Relaxed structures from a DFT study of interstitial H near the interface of Al2O3 on GaN(0001)

They can include metastable forms and reference structures, such as a clean host or a free molecule. Learned potentials proposed many of the starting structures, and made any amorphous part.

A periodic cell (Al104Ga150H9N150O158, charge -1), relaxed in HSE06:
571
Lattice="11.037 11.47 0 -11.92 11.47 0 -0.3313 -0.3754 23.6772" pbc="T T T"
N -3.616 5.501 0.045
N 0.793 10.091 0.031
N -4.057 16.97 0.04
N 0.35 21.561 0.04
N 2.526 4.006 0.076
N -0.523 4.787 0.121
N 6.964 8.557 0.149
N -3.178 13.929 0.112
N 8.301 13.929 0.118
N 2.086 15.479 0.08
N -0.963 16.259 0.12
N 0.336 1.69 0.196
N 4.749 6.267 0.163
N 1.684 7.064 0.249
N -4.517 8.557 0.152
N -7.575 9.369 0.188
N 3.906 9.368 0.18
N -5.381 11.645 0.235
N 6.099 11.647 0.233
N -0.104 13.161 0.19
N 4.306 17.74 0.173
N -1.433 7.835 0.287
N -2.324 10.891 0.277
N 9.155 10.891 0.281
N 1.243 18.536 0.258
N -1.874 19.304 0.291
Ga -8.934 10.63 0.744
Ga 2.546 10.631 0.735
Ga -6.761 12.956 0.675
Ga 4.719 12.957 0.674
Ga -9.762 13.667 0.704
Ga 1.718 13.668 0.7
Ga -4.564 15.211 0.673
Ga 6.915 15.212 0.679
Ga -7.609 15.943 0.747
Ga -1.002 3.013 0.774
Ga 1.225 5.245 0.798
Ga -1.899 6.007 0.801
Ga -4.922 6.754 0.775
Ga 3.482 7.576 0.812
Ga 0.343 8.36 0.828
Ga -5.811 9.831 0.829
Ga 5.669 9.832 0.822
Ga -0.513 11.341 0.792
Ga -3.619 12.203 0.849
Ga -1.443 14.483 0.768
Ga 3.87 15.945 0.755
Ga 0.784 16.716 0.802
Ga -2.341 17.475 0.8
Ga -5.364 18.223 0.768
Ga 3.04 19.048 0.823
Ga -0.1 19.83 0.836
Ga -0.956 22.81 0.8
Ga -2.793 9.085 0.88
Ga 8.685 9.085 0.883
Ga 7.86 12.204 0.854
N 2.113 2.205 2.672
N -0.976 2.977 2.723
N 4.307 4.494 2.707
N 1.228 5.266 2.738
N -1.865 6.02 2.748
N -4.946 6.792 2.733
N 6.531 6.791 2.725
N 3.439 7.567 2.745
N -8.937 10.626 2.709
N 2.542 10.629 2.697
N -0.525 11.381 2.732
N 10.954 11.378 2.741
N -6.735 12.917 2.663
N 4.746 12.919 2.661
N 1.673 13.679 2.667
N -1.418 14.45 2.717
N -4.524 15.204 2.672
N 6.956 15.205 2.677
N 3.867 15.966 2.716
N 0.788 16.738 2.743
N 0.354 8.336 2.759
N -2.755 9.095 2.8
N 8.725 9.095 2.805
N -5.829 9.859 2.764
N 5.651 9.861 2.756
N -3.632 12.167 2.774
N 7.849 12.167 2.778
N -2.307 17.49 2.75
N 2.997 19.038 2.758
N -0.086 19.805 2.77
Ga -8.487 12.41 3.344
Ga 2.993 12.413 3.338
Ga -6.28 14.691 3.332
Ga 5.2 14.691 3.337
Ga 0.354 1.702 3.362
Ga 2.55 3.98 3.358
Ga -0.537 4.755 3.387
Ga -3.634 5.505 3.365
Ga 4.764 6.277 3.353
Ga 1.674 7.048 3.386
Ga -1.419 7.808 3.386
Ga -4.518 8.573 3.408
Ga 6.957 8.572 3.402
Ga -7.608 9.362 3.376
Ga 3.87 9.362 3.363
Ga 0.797 10.118 3.393
Ga -2.3 10.887 3.393
Ga 9.18 10.888 3.401
Ga -5.411 11.66 3.368
Ga 6.067 11.661 3.367
Ga -0.086 13.175 3.353
Ga -3.192 13.96 3.368
Ga 8.286 13.96 3.374
Ga 2.109 15.45 3.363
Ga -0.977 16.225 3.387
Ga -4.08 16.974 3.359
Ga 4.324 17.748 3.363
Ga 1.233 18.518 3.397
Ga -1.861 19.277 3.391
Ga 0.355 21.587 3.405
N 0.348 1.696 5.317
N 2.543 3.983 5.312
N -0.539 4.752 5.336
N -3.624 5.522 5.315
N 4.761 6.29 5.301
N 1.666 7.042 5.326
N -1.415 7.811 5.33
N -4.506 8.591 5.349
N 6.969 8.588 5.341
N -7.609 9.359 5.325
N 3.871 9.36 5.307
N 0.785 10.113 5.329
N -2.297 10.883 5.335
N 9.186 10.884 5.346
N -5.402 11.655 5.315
N 6.078 11.658 5.313
N -8.495 12.408 5.302
N 2.987 12.415 5.291
N -0.09 13.174 5.305
N -3.179 13.945 5.322
N 8.3 13.944 5.327
N -6.277 14.698 5.291
N 5.205 14.698 5.296
N 2.102 15.457 5.32
N -0.975 16.225 5.339
N -4.071 16.991 5.309
N 4.322 17.763 5.314
N 1.226 18.515 5.343
N -1.855 19.281 5.339
N 0.345 21.579 5.347
Ga 4.314 4.505 5.929
Ga 3.433 7.57 5.941
Ga -6.733 12.922 5.949
Ga 3.876 15.972 5.932
Ga -0.086 -0.081 5.995
Ga 2.105 2.204 5.975
Ga -0.969 2.968 5.981
Ga -4.069 3.744 5.957
Ga 1.225 5.26 5.978
Ga -1.861 6.034 5.977
Ga -4.943 6.799 5.957
Ga 6.527 6.797 5.952
Ga -8.042 7.569 5.956
Ga 0.347 8.325 5.976
Ga -2.724 9.093 5.982
Ga 8.745 9.094 5.974
Ga -5.839 9.871 5.962
Ga 5.636 9.873 5.952
Ga -8.931 10.631 5.977
Ga 2.55 10.635 5.96
Ga -0.532 11.397 5.974
Ga -3.629 12.155 5.959
Ga 7.847 12.155 5.964
Ga 4.744 12.921 5.955
Ga 1.667 13.671 5.978
Ga -1.409 14.437 5.976
Ga -4.514 15.212 5.95
Ga 0.786 16.731 5.99
Ga -2.31 17.497 5.966
Ga -0.095 19.793 5.989
N 2.097 2.2 7.933
N -0.96 2.954 7.94
N -4.061 3.75 7.904
N 4.31 4.518 7.871
N 1.214 5.249 7.934
N -1.86 6.037 7.925
N -4.932 6.819 7.898
N 6.535 6.816 7.893
N -8.047 7.576 7.904
N 3.427 7.577 7.876
N 0.357 8.321 7.912
N -2.699 9.092 7.929
N -5.839 9.882 7.906
N 5.64 9.887 7.89
N -8.941 10.63 7.924
N 2.542 10.637 7.892
N -11.992 11.377 7.95
N -0.53 11.4 7.912
N -3.628 12.147 7.907
N 7.853 12.145 7.914
N -6.746 12.925 7.894
N 4.732 12.925 7.899
N 1.661 13.67 7.936
N -1.402 14.432 7.933
N -4.51 15.216 7.896
N 3.874 15.986 7.873
N -2.315 17.496 7.913
N -0.091 19.784 7.941
N -3.153 20.564 7.921
N 0.779 16.731 7.96
Ga -2.742 2.459 8.541
Ga 2.567 3.983 8.544
Ga -6.702 6.302 8.494
Ga 4.755 6.314 8.506
Ga -4.485 8.62 8.522
Ga 6.976 8.619 8.511
Ga -7.607 9.366 8.542
Ga 3.863 9.367 8.523
Ga -5.405 11.676 8.55
Ga -3.184 13.93 8.533
Ga -6.289 14.712 8.504
Ga 5.196 14.707 8.51
Ga 2.134 15.445 8.549
Ga 0.35 1.674 8.631
Ga -0.57 4.753 8.58
Ga -3.623 5.539 8.566
Ga 1.676 7.051 8.553
Ga -1.375 7.804 8.625
Ga -10.685 10.086 8.613
Ga 0.786 10.108 8.567
Ga -2.28 10.887 8.572
Ga 9.193 10.883 8.576
Ga 6.068 11.675 8.555
Ga -8.497 12.405 8.584
Ga 2.979 12.388 8.609
Ga -0.091 13.146 8.625
Ga -1.016 16.224 8.575
Ga -4.083 17.004 8.557
Ga 1.24 18.527 8.576
Ga -1.854 19.262 8.583
N -6.687 6.324 10.416
N 4.758 6.343 10.424
N 6.997 8.668 10.441
N 3.882 9.386 10.438
N -6.294 14.733 10.429
N 5.196 14.732 10.432
N -2.74 2.461 10.476
N 2.598 3.965 10.505
N -3.645 5.55 10.526
N 1.697 6.973 10.487
N -4.468 8.672 10.451
N -7.616 9.379 10.481
N 0.764 10.105 10.472
N -2.272 10.902 10.517
N 9.22 10.889 10.523
N -5.43 11.722 10.493
N 6.051 11.725 10.502
N -8.521 12.398 10.538
N -3.184 13.94 10.466
N 2.163 15.445 10.509
N -1.045 16.228 10.546
N -4.111 17.011 10.517
N -1.847 19.228 10.536
N 0.345 1.639 10.629
N -0.608 4.739 10.553
N -1.329 7.787 10.578
N -10.671 10.021 10.577
N 2.954 12.367 10.559
N -0.1 13.135 10.62
N 1.262 18.501 10.559
Ga 1.216 5.212 10.997
Ga 5.63 9.923 11.037
Ga -4.535 15.197 11.048
Ga 0.785 16.685 11
Ga -1.009 2.935 11.141
Ga -4.081 3.735 11.054
Ga 4.369 4.577 11.064
Ga -4.952 6.88 11.073
Ga 6.491 6.878 11.064
Ga -7.981 7.589 11.083
Ga 3.417 7.642 11.134
Ga -2.66 9.11 11.092
Ga 8.773 9.111 11.086
Ga -5.83 9.924 11.059
Ga -1.449 14.414 11.131
Ga 3.939 16.028 11.074
Ga 2.124 2.216 11.21
Ga -8.933 10.617 11.207
Ga 7.838 12.149 11.164
Ga -3.638 12.153 11.159
Ga -6.767 12.993 11.154
Ga 4.692 12.989 11.168
Ga 1.691 13.667 11.212
Ga -0.099 19.708 11.247
Ga -1.911 6.064 11.278
Ga 0.538 8.321 11.348
Ga 2.497 10.511 11.266
Ga -11.987 11.274 11.29
Ga -0.51 11.288 11.26
Ga -2.39 17.496 11.264
H 2.034 8.809 12.153
H -3.602 12.14 12.699
H 7.893 12.115 12.704
O 1.081 5.028 12.838
O -4.902 7.403 12.839
O 6.624 7.376 12.83
O 0.642 16.512 12.831
O 3.968 7.446 12.891
O -7.602 7.519 12.888
O -2.425 8.988 12.935
O -6.145 10.007 12.874
O 5.349 9.962 12.864
O -7.083 13.352 12.941
O 4.367 13.445 12.933
O -4.605 14.842 12.873
O 6.874 14.861 12.879
O -7.163 16.203 12.922
O 4.317 16.265 12.924
O -2.83 20.438 12.918
O 1.837 2.46 13.057
O -1.095 2.998 13.084
O -2.471 6.138 13.138
O -0.218 10.689 13.064
O -8.922 10.852 13.095
O 2.59 10.975 13.146
O 1.393 13.953 13.054
O -1.535 14.487 13.07
O -2.867 17.604 13.133
O -0.684 22.188 13.09
O -0.211 19.338 13.162
O 0.11 7.795 13.263
Al -3.34 7.686 13.665
Al -6.318 14.748 13.736
Al 5.156 14.799 13.742
Al -3.751 19.143 13.659
Al 0.493 3.592 13.789
Al 5.323 8.342 13.795
Al -6.188 8.396 13.805
Al 0.056 15.067 13.779
Al -2.765 2.906 13.886
Al 4.045 6.033 13.929
Al 4.202 10.847 13.924
Al -7.306 10.915 13.925
Al -3.198 14.369 13.876
Al 3.579 17.555 13.919
Al 0.386 17.856 13.932
Al 0.817 6.359 13.964
Al -0.906 9.204 14.048
Al -1.342 20.688 14.059
Al -10.35 11.151 14.305
Al 1.131 11.17 14.305
Al -9.111 13.879 14.559
Al 2.377 13.903 14.55
O -0.315 5.21 14.834
O 2.432 6.181 14.758
O -3.275 12.803 14.752
O 8.189 12.804 14.753
O -0.741 16.719 14.823
O 1.975 17.682 14.759
Al -2.168 5.739 14.91
O -4.524 8.627 14.863
O 6.978 8.603 14.852
Al -2.583 17.202 14.913
O -7.236 9.436 14.966
O 4.275 9.388 14.967
O -6.397 11.939 15.029
O 5.047 11.937 15.007
O -7.809 15.043 15.009
O 3.661 15.088 15.014
O 5.101 6.82 15.077
O -6.409 6.877 15.064
O -1.899 7.613 15.127
O -0.056 12.29 15.126
O -2.277 19.092 15.105
O 0.401 0.789 15.171
O -2.528 4.02 15.189
O -2.028 10.243 15.217
O 9.44 10.248 15.211
O -8.896 12.227 15.238
O -5.274 14.444 15.229
O 6.187 14.449 15.231
O -2.946 15.482 15.179
O 0.264 21.113 15.237
O 0.72 9.675 15.251
O 2.534 12.296 15.321
O 1.328 3.15 15.372
Al -1.789 11.971 15.363
Al 9.685 11.976 15.361
O 0.879 14.653 15.368
Al -4.903 12.642 15.593
Al 6.547 12.64 15.576
O -3.976 5.935 15.687
O -4.379 17.404 15.675
Al -3.51 9.634 15.938
Al 7.965 9.629 15.934
Al -4.988 7.328 16.126
Al 6.508 7.31 16.126
Al -4.03 4.216 16.301
Al -4.453 15.683 16.291
Al 2.418 6.477 16.505
O 7.238 11.08 16.535
Al -7.427 12.309 16.507
Al 4.016 12.32 16.502
Al 1.972 17.961 16.509
Al 0.604 1.964 16.639
Al -0.18 5.045 16.63
O -4.217 11.094 16.55
Al 0.181 13.429 16.621
Al -0.599 16.509 16.618
Al 4.066 9.146 16.654
Al -7.419 9.158 16.65
Al -7.569 15.422 16.734
Al 3.9 15.438 16.741
O -1.167 1.432 16.84
O -8.909 8.221 16.84
O 2.575 8.208 16.842
O -1.59 12.884 16.847
O 0.75 6.454 16.899
Al 0.976 9.117 16.888
O 0.309 17.928 16.924
Al 0.531 20.589 16.89
O -1.758 5.819 16.98
Al -1.882 7.603 17.023
O -2.183 17.285 16.965
Al -2.299 19.069 17.018
O -3.524 8.287 17.102
O 7.975 8.273 17.085
O -5.774 12.899 17.211
O 5.69 12.891 17.195
O -8.106 13.833 17.303
O 3.383 13.857 17.327
O 3.239 5.21 17.42
O 5.327 8.05 17.351
O -6.168 8.057 17.353
O -0.707 8.877 17.439
O -5.994 15.979 17.379
O 5.475 15.985 17.392
O 2.794 16.7 17.425
O -1.15 20.361 17.438
O -0.039 3.54 17.519
O -7.513 10.748 17.463
O 3.963 10.743 17.452
O -0.485 15.005 17.517
O -2.983 3.812 17.784
O -3.41 15.279 17.774
Al -1.925 2.453 18.027
Al -2.338 13.926 18.022
Al -4.766 11.83 18.072
Al 6.696 11.822 18.056
O -10.437 12.861 18.123
O 1.04 12.859 18.117
O -9.933 9.86 18.48
O 1.55 9.856 18.479
Al -2.42 5.351 18.704
O 8.043 12.64 18.745
Al -2.852 16.816 18.694
O -3.421 12.653 18.753
O -1.788 7.217 19.015
Al -8.609 13.799 18.993
Al 2.889 13.809 19.014
O -2.22 18.683 19.001
Al -6.42 7.684 19.067
Al 5.066 7.679 19.064
Al -1.211 9.295 19.117
Al -1.653 20.769 19.117
O -5.575 10.792 19.246
O 5.898 10.789 19.24
Al -10.401 11.452 19.211
Al 1.08 11.453 19.203
Al -6.026 16.109 19.203
Al 5.451 16.116 19.212
Al 4.078 10.649 19.345
O -0.637 11.01 19.319
O -1.083 22.486 19.319
Al 0.3 3.457 19.387
O 2.129 3.675 19.355
Al 2.925 5.319 19.37
O -6.833 6.017 19.434
O 4.648 6.012 19.426
O -7.745 8.816 19.432
O 3.738 8.809 19.424
O -2.8 10.116 19.367
O 8.677 10.113 19.367
Al -7.395 10.653 19.354
Al -0.131 14.926 19.386
O 1.695 15.151 19.358
Al 2.482 16.799 19.376
O -0.934 2.191 19.51
O -0.777 4.952 19.464
O 1.67 6.641 19.463
O -1.36 13.66 19.515
O -1.213 16.42 19.464
O 1.23 18.119 19.473
Al 1.934 8.445 19.649
O -8.535 12.075 19.601
O 2.948 12.077 19.598
O -3.943 5.204 19.719
Al -2.063 11.967 19.68
Al 9.405 11.965 19.679
O -7.111 14.749 19.684
O 4.379 14.752 19.703
O -4.381 16.671 19.708
Al 1.49 19.922 19.656
Al -0.201 6.662 19.815
Al -0.64 18.132 19.813
O -4.996 8.098 19.945
O 6.488 8.1 19.944
Al -4.372 9.685 19.866
Al 7.103 9.69 19.869
O 0.109 8.498 20.083
O -0.336 19.972 20.084
O -10.347 11.193 21.14
O 1.136 11.191 21.135
O 0.534 3.618 21.313
O 3.046 5.133 21.301
O -7.508 10.626 21.323
O 3.971 10.622 21.316
O 0.097 15.091 21.315
O 2.604 16.608 21.308
O -2.608 12.098 21.412
O 8.867 12.098 21.413
O -5.188 13.57 21.353
O 6.291 13.569 21.364
O -9.448 8.659 21.475
O 2.034 8.653 21.468
O -8.519 13.755 21.547
O 2.958 13.756 21.544
O -6.112 16.248 21.535
O 5.365 16.254 21.547
O -2.518 3.858 21.593
O -0.699 6.317 21.559
O -4.243 9.756 21.636
O 7.235 9.758 21.638
Al -6.679 14.418 21.566
Al 4.803 14.423 21.576
O -2.957 15.328 21.588
O -1.14 17.789 21.558
Al -3.876 5.133 21.661
O -3.463 6.924 21.731
O 4.825 7.644 21.745
O -1.454 9.261 21.741
Al -8.761 11.927 21.677
Al 2.72 11.925 21.671
Al -4.316 16.601 21.652
O -3.901 18.392 21.727
O -1.896 20.733 21.747
O -6.657 7.647 21.751
Al 0.473 9.595 21.76
Al 0.028 21.067 21.769
Al 2.233 3.643 21.863
Al -0.872 4.52 21.913
Al -4.853 8.07 21.893
Al 6.628 8.069 21.89
Al -3.574 13.605 21.903
Al 7.905 13.607 21.91
Al 1.794 15.116 21.867
Al -1.312 15.99 21.91
Al 4.477 5.897 21.979
Al -7.822 9.009 22.01
Al 3.659 9.006 22.002
Al 4.034 17.371 21.988
Al -1.853 7.526 22.139
Al -2.718 10.474 22.136
Al 8.759 10.476 22.141
Al -2.293 18.995 22.143
H -0.457 12.768 22.849
H -0.018 1.295 22.855
H 1.347 6.715 22.908
H -5.678 11.237 22.893
H 5.805 11.243 22.891
H 0.908 18.189 22.917
N 2.653 11.986 23.647
N -8.829 11.984 23.652
N -6.661 14.338 23.652
N 4.817 14.341 23.657
